Relaxed structures: amorphous C76H24 at 1.823 g/cm³

A learned potential made each cell by melting and quenching, and DFT then relaxed it at 0 K.

A cell of the glass, at a fixed density (C89H28), relaxed in r2SCAN+rVV10:
117
Lattice="9.9981 0 0 0 9.9981 0 0 0 9.9981" pbc="T T T"
C 1.758 1.051 0.01
C 0.488 6.042 0.051
C 6.051 4.325 0.169
C 3.769 3.234 0.323
H 7.571 6.919 0.314
H 4.437 6.493 0.444
C 9.321 3.85 0.512
H 0.844 0.778 0.55
C 1.33 7.068 0.635
C 2.892 8.957 0.633
C 3.001 0.499 0.719
H 6.764 4.955 0.696
C 0.313 4.816 0.818
C 4.81 4.114 0.946
H 3.244 2.742 1.133
H 8.316 8.329 1.1
H 7.767 2.592 1.227
C 7.657 7.47 1.25
C 8.788 2.892 1.45
H 6.671 7.812 1.574
C 1.252 4.481 1.819
C 1.971 6.782 1.938
H 8.086 6.813 2.01
C 4.587 4.753 2.1
C 2.973 8.88 2.118
C 2.176 5.434 2.239
C 3.346 0.292 2.363
H 4.435 0.429 2.385
C 9.34 2.182 2.511
C 1.539 3.231 2.498
H 5.363 5.425 2.47
C 0.742 2.11 2.781
C 2.421 7.895 2.827
C 3.321 4.731 2.941
C 8.554 1.228 3.246
C 2.741 3.34 3.217
C 1.289 1.01 3.487
C 9.161 0.004 3.603
C 2.744 0.855 3.702
H 3.597 5.288 3.811
C 7.334 1.352 3.886
C 0.502 9.961 3.887
C 3.221 2.289 4.011
C 6.604 0.129 4.119
C 8.545 8.824 4.053
C 7.171 8.859 4.188
C 2.129 8.122 4.343
C 9.517 7.92 4.506
C 5.354 0.402 4.612
C 6.639 2.393 4.559
C 6.424 7.821 4.693
C 0.768 8.704 4.704
C 5.348 1.792 4.835
C 9.489 6.584 4.828
C 4.235 2.608 4.942
C 8.206 5.857 4.899
C 2.933 9.554 4.883
C 6.92 3.724 4.973
C 8.218 4.442 5.028
C 6.919 6.515 4.963
C 5.038 7.959 4.987
C 0.803 6.015 5.146
C 2.068 6.756 5.13
C 4.446 9.342 5.159
C 9.523 3.858 5.427
C 5.716 4.449 5.367
C 5.763 5.83 5.37
C 4.58 6.686 5.371
C 4.4 3.915 5.454
C 0.765 4.634 5.526
C 3.264 6.109 5.538
C 3.239 4.689 5.774
C 9.555 2.594 5.998
C 1.974 4.002 5.96
H 8.628 2.038 6.065
H 4.548 9.486 6.248
C 2.172 9.78 6.216
C 1.055 8.98 6.284
C 1.925 2.709 6.566
C 0.661 2.105 6.717
H 8.661 9.703 6.702
H 6.449 0.69 7.122
C 7.933 9.098 7.231
C 3.001 1.983 7.255
H 8.485 5.09 7.449
C 2.673 0.52 7.454
C 8.286 7.816 7.621
C 0.671 8.35 7.59
C 6.73 9.768 7.634
H 3.566 9.993 7.786
C 0.403 1.265 7.939
H 4.097 3.661 7.857
C 9.615 7.398 7.913
C 3.964 2.595 8.015
H 7.499 7.163 7.991
H 7.295 2.433 8.338
C 8.949 5.069 8.429
C 9.275 1.701 8.481
C 1.56 0.419 8.572
C 8.326 2.605 8.648
C 6.036 9.284 8.696
C 9.729 6.195 8.817
C 1.279 8.913 8.756
H 5.211 6.952 8.9
H 3.475 6.688 8.989
H 6.486 8.398 9.126
C 8.797 3.91 9.199
H 5.837 4.771 9.185
C 4.23 2.143 9.359
C 4.816 9.603 9.398
C 4.338 7.098 9.535
C 4.203 0.855 9.84
H 3.033 3.887 9.828
H 1.747 2.136 9.914
C 4.101 8.519 9.862
H 6.502 3.358 9.957
C 1.647 8.316 9.996

A cell of the glass, at a fixed density (C89H28), relaxed in r2SCAN+rVV10:
117
Lattice="9.9981 0 0 0 9.9981 0 0 0 9.9981" pbc="T T T"
C 6.279 5.41 0.026
C 9.608 9.528 0.069
C 8.694 2.187 0.273
C 7.429 6.302 0.26
C 3.125 6.435 0.404
C 3.408 0.891 0.561
C 8.981 8.193 0.567
C 7.431 2.562 0.7
C 3.139 9.478 0.737
H 9.784 7.487 0.753
C 4.393 3.962 0.988
C 5.396 5.093 1.036
C 0.16 0.54 1.175
H 7.902 6.094 1.215
C 9.671 1.813 1.292
H 8.475 8.384 1.523
C 3.293 1.765 1.681
C 4.436 2.775 1.709
C 2.169 9.069 1.726
C 3.267 6.909 1.803
C 7.012 2.641 2.051
C 2.065 7.716 2.111
C 1.268 0.214 2.216
C 5.497 6.021 2.207
C 2.107 1.567 2.341
C 5.616 2.203 2.277
C 0.086 2.821 2.332
C 4.533 7.1 2.392
C 0.863 7.042 2.614
H 9.948 7.611 2.557
H 7.078 4.874 2.724
C 1.374 2.736 2.821
C 5.568 0.994 2.879
C 9.111 3.74 2.95
C 6.595 5.811 2.953
C 0.739 5.739 3.072
C 4.863 8.3 3.098
H 4.08 9.045 3.078
C 7.867 2.846 3.228
C 9.392 5.06 3.342
H 9.419 9.96 3.402
C 2.101 3.716 3.612
C 0.499 9.981 3.559
C 1.855 5.112 3.714
C 6.046 8.778 3.745
C 7.393 6.628 3.816
C 6.076 0.286 3.869
H 3.487 2.178 4.097
C 8.643 6.073 4.091
C 7.128 7.992 4.149
C 3.266 3.228 4.186
C 7.699 2.287 4.489
C 2.696 5.947 4.549
H 9.291 6.694 4.711
H 1.512 7.758 4.672
H 7.929 8.497 4.688
C 4.18 4.035 4.83
C 0.871 0.026 4.858
C 2.443 7.284 4.944
C 6.627 1.265 4.96
C 3.898 5.397 5.025
C 5.388 3.478 5.305
C 2.16 0.291 5.499
C 5.42 2.065 5.558
C 8.45 2.997 5.597
C 3.386 8.069 5.62
H 8.861 0.361 5.691
C 6.383 4.325 5.739
H 7.095 0.682 5.753
C 4.788 6.148 5.811
C 3.259 9.486 5.81
C 9.895 0.276 6.01
C 9.704 2.818 6.093
C 7.742 4.135 6.143
C 4.582 7.483 6.136
C 5.991 5.59 6.174
C 1.959 1.485 6.302
C 4.376 1.561 6.282
C 4.369 0.135 6.463
C 0.435 1.606 6.626
H 0.032 3.713 6.605
H 1.573 4.407 6.626
C 3.059 2.177 6.711
H 9.976 9.468 6.75
H 3.119 5.041 6.891
C 5.567 8.134 6.926
C 8.073 5.213 6.997
C 6.977 6.149 7.014
C 5.43 9.527 7.095
C 2.31 4.485 7.427
H 6.753 1.243 7.483
H 9.018 5.361 7.506
C 6.684 7.446 7.532
C 2.924 3.186 7.753
C 6.403 0.319 7.947
C 0.024 2.012 8.088
H 0.465 2.965 8.377
H 1.414 6.268 8.368
H 3.41 0.84 8.482
C 1.986 5.363 8.548
H 3.776 7.045 8.481
C 7.423 8.119 8.56
C 7.539 9.545 8.551
H 5.819 0.688 8.814
C 9.049 1.589 8.932
C 8.618 0.198 9.121
C 3.295 2.883 9.053
H 6.167 4.921 9.055
H 4.356 9.251 9.052
C 3.516 1.491 9.337
C 3.554 7.374 9.492
H 0.505 9.285 9.46
C 2.719 5.217 9.699
C 7.972 7.433 9.679
C 3.758 8.712 9.767
H 6.636 2.615 9.956
C 3.393 4.004 9.97

A cell of the glass, at a fixed density (C89H28), relaxed in r2SCAN+rVV10:
117
Lattice="9.9981 0 0 0 9.9981 0 0 0 9.9981" pbc="T T T"
C 7.987 3.439 0.037
C 6.124 0.653 0.136
C 1.198 1.574 0.216
H 0.23 2.062 0.203
C 3.697 0.313 0.431
H 7.124 0.306 0.382
C 8.708 4.56 0.471
C 5.02 0.025 0.808
H 7.708 2.691 0.77
H 5.436 5.108 0.788
C 1.299 0.4 0.897
C 2.503 9.631 0.957
C 3.519 7.241 1.219
H 4.733 2.827 1.259
C 2.467 4.863 1.257
C 0.186 6.848 1.366
C 2.385 8.294 1.354
H 0.412 9.987 1.369
H 1.28 3.09 1.582
C 9.015 4.641 1.81
C 5.512 4.71 1.801
C 5.37 9.039 1.805
C 4.812 7.776 1.901
C 5.12 3.46 2.045
C 2.998 6.003 1.986
C 1.112 7.691 1.954
H 8.452 9.237 2.018
C 1.831 3.884 2.05
C 9.293 6.028 2.261
H 8.333 6.565 2.289
C 8.647 3.578 2.796
C 6.017 5.632 2.816
C 5.657 6.994 2.809
C 7.954 9.629 2.913
C 9.193 2.149 3.026
C 6.407 9.286 2.968
C 8.107 1.165 3.128
H 5.095 3.07 3.054
H 5.03 0.925 3.291
H 9.625 5.97 3.284
C 2.007 3.786 3.427
C 3.032 5.966 3.413
C 0.951 7.798 3.488
C 6.481 7.88 3.497
C 7.621 3.87 3.661
C 6.987 1.562 3.811
C 6.99 5.236 3.755
H 0.711 6.789 3.823
C 5.894 0.536 3.851
C 0.28 2.011 3.967
C 2.731 4.794 4.111
C 9.972 8.773 4.127
C 1.444 2.737 4.209
C 7.584 7.524 4.247
C 2.217 8.108 4.204
C 8.484 8.789 4.188
C 3.141 7.102 4.351
C 7.113 2.818 4.515
C 7.644 6.14 4.629
C 0.675 9.752 4.772
C 2.039 9.324 4.883
H 8.218 9.401 5.06
C 0.101 1.065 5.198
C 5.391 0.525 5.341
H 4.89 2.76 5.346
H 9.369 5.051 5.347
C 3.123 0.003 5.372
C 4.508 1.757 5.412
H 9.044 0.966 5.454
C 3.208 1.426 5.474
C 2.961 4.715 5.535
C 2.088 2.416 5.569
C 4.401 9.416 5.565
C 3.803 7.002 5.67
C 8.412 5.445 5.757
H 0.305 7.322 5.811
C 7.185 3.02 5.896
C 4.614 8.12 6.005
C 0.831 1.854 6.274
C 2.662 3.613 6.256
C 7.748 4.218 6.421
C 3.555 5.781 6.374
C 6.358 0.69 6.464
H 5.521 7.91 6.576
C 6.872 1.922 6.838
C 0.19 6.924 6.817
H 0.919 6.108 6.906
C 8.775 6.364 6.963
H 8.072 7.212 6.984
H 6.306 9.943 7.253
C 0.414 2.414 7.377
H 0.801 8.955 7.448
H 5.304 3.564 7.497
C 3.143 3.802 7.695
H 0.634 4.461 7.691
C 3.455 5.32 7.716
C 7.972 4.316 7.799
C 0.466 7.984 7.812
C 4.452 3.124 7.997
C 6.993 2.134 8.233
C 8.577 5.51 8.2
C 0.747 3.53 8.25
C 7.659 3.263 8.716
C 4.632 2.078 8.864
C 2.195 3.532 8.901
C 5.961 1.527 9.097
H 0.057 3.578 9.089
C 3.297 5.77 9.099
C 0.306 7.856 9.14
H 4.24 7.692 9.157
C 9.04 5.67 9.527
C 3.517 1.489 9.594
C 2.311 2.158 9.553
C 3.725 6.925 9.73
H 0.552 8.738 9.709
C 2.575 4.727 9.827
C 9.876 6.738 9.957

A cell of the glass, at a fixed density (C89H28), relaxed in r2SCAN+rVV10:
117
Lattice="9.9981 0 0 0 9.9981 0 0 0 9.9981" pbc="T T T"
C 5.915 7.509 0.018
C 9.364 4.519 0.24
C 0.332 5.695 0.194
H 1.36 5.369 0.323
C 8.531 2.268 0.444
H 5.295 4.818 0.398
H 5.333 9.921 0.436
H 5.162 2.471 0.531
H 8.151 0.217 0.691
C 8.038 8.045 0.762
C 8.849 0.998 0.926
C 9.352 3.326 0.941
H 0.16 6.421 0.992
C 6.738 7.379 1.13
C 9.987 0.677 1.641
H 8.432 5.537 1.623
C 9.03 8.257 1.817
C 0.329 3.068 1.932
C 0.865 1.777 2.122
C 9.951 9.313 2.165
C 6.282 6.717 2.35
C 2.189 1.768 2.687
C 0.793 4.205 2.65
C 8.527 5.82 2.66
H 1.262 6.813 2.65
C 4.94 6.789 2.734
C 2.912 3.012 2.783
C 8.884 7.276 2.802
C 4.253 8.073 2.848
H 6.037 9.263 2.813
C 2.184 4.268 2.879
C 4.957 9.284 2.89
C 2.882 0.549 2.976
C 4.314 0.531 3.014
C 4.337 3.01 2.967
C 5.028 4.283 3.014
C 4.274 5.53 3.022
C 5.047 1.773 3.139
C 2.894 5.508 3.102
C 2.874 8.101 3.123
C 6.418 4.336 3.179
C 7.09 5.73 3.214
C 2.19 9.334 3.21
C 2.144 6.797 3.298
C 9.702 5.021 3.395
C 0.712 9.198 3.38
C 7.094 3.139 3.513
C 6.425 1.837 3.565
H 0.238 5.755 3.981
C 8.339 2.984 4.139
C 9.077 7.665 4.118
C 7.3 0.929 4.217
H 1.74 6.79 4.322
C 9.284 3.984 4.418
C 0.05 8.618 4.467
H 7.093 9.893 4.46
C 8.472 1.641 4.674
C 7.237 6.164 4.691
H 3.675 2.907 4.967
C 8.344 6.952 5.08
H 3.589 8.82 5.494
C 9.506 1.379 5.629
C 0.007 3.848 5.565
H 5.115 9.731 5.616
H 2.634 4.103 5.705
C 6.506 5.555 5.701
C 3.447 3.408 5.904
H 0.695 4.633 5.851
C 0.169 8.885 5.912
C 5.06 5.459 6.026
C 0.095 2.573 6.239
C 4.387 9.128 6.169
C 9.888 0.153 6.351
C 4.667 4.078 6.41
C 8.834 6.946 6.402
C 4.766 6.681 6.472
H 3.116 2.635 6.597
C 9.956 7.713 6.833
C 5.068 7.941 6.806
C 7.2 5.15 6.855
H 3.96 9.771 6.946
H 6.909 8.964 7.035
C 5.577 3.393 7.15
C 8.307 5.938 7.195
H 9.915 0.299 7.434
C 0.796 2.504 7.401
H 5.353 2.378 7.463
H 1.336 5.04 7.512
C 6.76 4.047 7.613
C 6.241 8.334 7.633
C 0.612 7.301 8.038
C 2.205 5.003 8.148
C 8.837 5.73 8.424
C 2.021 7.462 8.443
C 1.473 2.752 8.494
C 2.733 6.213 8.616
C 2.545 3.77 8.671
C 7.528 3.666 8.759
H 2.939 1.117 8.907
C 9.975 6.361 8.87
C 6.657 8.121 8.922
H 8.721 8.988 8.906
H 1.913 9.505 8.935
C 2.528 8.612 8.958
H 6.987 1.589 9.103
C 8.471 4.625 9.191
H 1.083 2.367 9.445
C 7.572 2.445 9.432
C 3.817 1.147 9.543
C 3.7 3.668 9.518
C 3.872 6.152 9.466
C 7.949 8.476 9.462
C 3.82 8.646 9.554
C 4.364 4.876 9.836
C 4.484 7.401 9.798
C 4.265 2.408 9.917
C 4.395 9.915 9.886

A cell of the glass, at a fixed density (C93H30), relaxed in r2SCAN+rVV10:
123
Lattice="10.1479 0 0 0 10.1479 0 0 0 10.1479" pbc="T T T"
H 5.03 5.656 0.164
C 1.174 3.591 0.39
C 7.789 4.847 0.367
H 0.4 1.603 0.539
C 2.418 4.125 0.494
C 9.569 9.064 0.579
C 7.122 10.022 0.575
C 9.052 4.351 0.756
C 2.241 9.537 0.787
H 7.335 0.889 0.934
C 5.352 4.992 0.963
C 8.244 9.062 0.974
C 6.61 4.513 1.09
C 0.873 2.329 1.195
H 3.722 7.352 1.217
C 5.881 9.255 1.185
H 2.356 6.125 1.329
C 0.267 8.142 1.256
C 1.735 8.265 1.311
C 2.697 7.132 1.497
C 3.278 3.772 1.608
H 5.106 9.903 1.595
C 2.116 1.687 1.772
C 7.774 8.047 1.839
C 2.445 0.32 1.87
H 6.75 3.768 1.864
C 4.452 4.448 1.955
C 9.244 3.886 2.104
C 6.395 8.165 2.103
C 9.96 7.244 2.227
C 3.018 2.58 2.335
C 10.057 2.756 2.336
C 8.573 7.008 2.377
C 2.135 7.76 2.756
C 7.899 5.92 3.025
C 5.835 7.285 3.01
C 8.502 4.552 3.133
C 0.908 6.943 3.156
C 3.013 10.011 3.168
C 4.986 4.221 3.271
H 4.796 7.353 3.31
H 0.803 0.219 3.422
C 3.837 2.131 3.391
C 6.583 6.144 3.447
C 10.075 2.192 3.642
C 2.818 8.708 3.72
C 3.686 0.85 3.934
C 4.708 3.023 3.974
C 5.879 4.974 4.016
C 0.445 0.957 4.114
C 0.95 6.145 4.191
C 8.488 3.922 4.359
C 9.457 2.954 4.644
H 1.612 4.43 5.139
C 3.107 8.55 5.135
C 5.38 2.837 5.207
C 1.176 5.429 5.25
C 4.134 0.673 5.268
H 3.478 6.422 5.253
C 0.313 0.597 5.438
C 6.209 4.287 5.352
H 8.189 9.74 5.4
C 7.676 4.357 5.457
H 9.127 8.25 5.637
H 0.62 9.74 5.703
C 5.008 1.676 5.946
C 3.544 9.671 5.881
C 9.732 2.765 6.024
C 3.366 7.23 5.978
C 8.51 9.006 6.145
H 4.387 4.984 6.248
C 5.451 5.202 6.237
C 9.922 1.459 6.439
H 2.522 1.845 6.362
C 8.566 4.822 6.447
H 7.416 1.619 6.452
C 5.844 6.479 6.645
C 9.623 3.993 6.747
C 1.011 5.927 6.661
C 4.745 7.438 6.702
C 7.221 6.99 6.811
C 7.304 8.374 6.758
C 10.024 6.844 6.998
C 8.562 6.185 7.099
C 2.321 6.755 7.079
C 6.27 9.226 7.243
C 4.967 8.687 7.25
C 9.14 9.599 7.308
C 2.71 1.808 7.431
C 3.716 9.555 7.398
C 5.189 1.419 7.467
C 7.606 1.374 7.502
C 9.071 0.885 7.622
C 0.583 4.637 7.558
H 1.421 3.967 7.749
H 2.913 6.1 7.738
H 2.999 2.811 7.765
C 6.421 0.446 7.91
C 3.84 0.869 7.919
H 1.77 1.552 7.929
C 0.362 7.794 7.899
C 1.799 7.905 7.921
H 5.367 2.385 7.962
H 7.504 2.316 8.054
C 9.772 8.948 8.295
C 2.602 8.983 8.368
C 8.751 5.705 8.546
C 9.966 4.987 8.8
H 6.719 6.009 9.049
C 9.448 0.911 9.079
C 6.408 9.95 9.328
C 3.561 0.826 9.406
C 7.676 5.617 9.366
C 9.808 9.81 9.473
H 4.526 8.684 9.594
C 2.618 9.791 9.601
H 9.119 1.74 9.689
H 3.134 1.776 9.721
H 6.073 7.848 9.673
C 5.572 8.812 9.87
H 4.463 0.694 10.01
C 10.145 4.323 10.004
H 2.678 4.988 10.037

A cell of the glass, at a fixed density (C90H28), relaxed in r2SCAN+rVV10:
118
Lattice="10.0344 0 0 0 10.0344 0 0 0 10.0344" pbc="T T T"
C 9.922 0.715 0.038
H 4.026 7.078 0.26
C 9.396 3.936 0.38
C 6.949 4.667 0.36
C 4.801 6.332 0.394
H 7.228 2.538 0.645
C 6.349 0.744 0.714
C 2.382 2.717 0.815
C 7.568 0.019 0.867
H 4.571 1.727 0.908
H 2.147 5.708 0.961
C 5.041 0.787 1.177
C 2.007 1.404 1.281
C 5.879 6.69 1.267
C 0.468 1.1 1.393
C 6.955 5.645 1.432
C 2.964 3.676 1.614
C 2.711 0.29 1.75
C 2.252 4.965 1.743
C 4.115 9.912 1.672
C 9.265 3.462 1.764
C 5.741 7.952 1.86
C 4.404 8.562 2.049
C 7.879 9.177 1.961
C 9.592 2.107 2.127
C 0.441 9.934 2.325
C 7.82 5.38 2.527
C 1.807 9.508 2.462
C 6.873 8.511 2.614
C 9.227 9.113 2.593
H 4.471 2.585 2.741
C 3.796 3.433 2.842
C 8.649 4.224 2.764
C 1.559 5.032 2.903
C 3.536 7.932 2.949
H 4.4 4.333 3.022
H 9.471 8.135 3.011
H 0.897 5.874 3.096
C 9 1.529 3.221
H 7.754 6.038 3.379
C 2.327 8.617 3.4
C 9.536 0.199 3.524
H 4.946 6.348 3.458
H 6.539 1.111 3.839
C 4.068 6.894 3.766
C 2.788 3.154 3.93
C 1.582 3.912 3.851
C 6.907 8.074 3.989
H 6.657 7.031 4.148
C 8.945 3.715 4.234
C 8.331 2.219 4.442
C 6.785 1.91 4.54
C 0.431 3.427 4.501
C 2.983 1.965 4.687
C 1.887 8.64 4.724
C 9.764 0.05 4.985
H 8.519 4.424 4.953
C 3.678 6.895 5.038
C 1.736 1.358 5.06
C 0.605 2.174 5.088
C 7.075 8.747 5.147
C 4.328 1.502 5.172
C 5.628 2.364 5.243
H 8.81 6.952 5.229
H 7.028 9.835 5.215
H 9.181 9.278 5.426
C 1.225 9.9 5.378
C 9.376 1.468 5.502
C 2.496 7.608 5.538
H 3.503 9.669 5.517
H 6.154 4.382 5.73
C 4.253 0.331 5.882
C 5.466 3.572 5.971
H 5.524 6.225 5.977
C 4.475 6.385 6.211
C 8.276 6.982 6.183
C 7.338 7.965 6.327
C 3.748 5.181 6.656
C 1.896 6.752 6.694
C 4.325 3.896 6.774
C 2.409 5.398 6.926
H 0.863 6.966 6.917
C 1.265 9.835 6.882
C 9.28 1.332 7.02
C 2.825 7.933 6.988
C 8.766 6.098 7.118
C 4.25 7.624 7.104
C 4.851 10.007 7.125
H 7.496 2.5 7.28
C 5.178 8.578 7.35
C 0.32 0.633 7.605
C 6.622 8.224 7.611
C 2.095 9.028 7.587
C 1.722 4.43 7.67
C 9.506 5.341 7.737
C 8.201 1.836 7.778
C 3.742 3.055 7.795
H 7.109 9.053 8.144
C 5.087 0.853 8.151
C 0.455 4.551 8.272
H 6.703 7.343 8.26
C 4.791 2.21 8.432
C 2.495 3.418 8.36
H 2.091 9.038 8.672
H 8.099 4.075 8.772
H 5.613 0.342 8.947
C 0.671 0.765 8.98
C 7.874 1.45 9.065
H 1.738 0.858 9.161
H 3.772 4.963 9.222
C 5.691 2.842 9.306
C 0.482 3.833 9.529
C 1.744 3.196 9.61
C 5.736 4.203 9.781
C 8.175 4.275 9.836
C 4.677 5.146 9.776
C 6.733 1.955 9.894
C 8.512 0.552 9.967
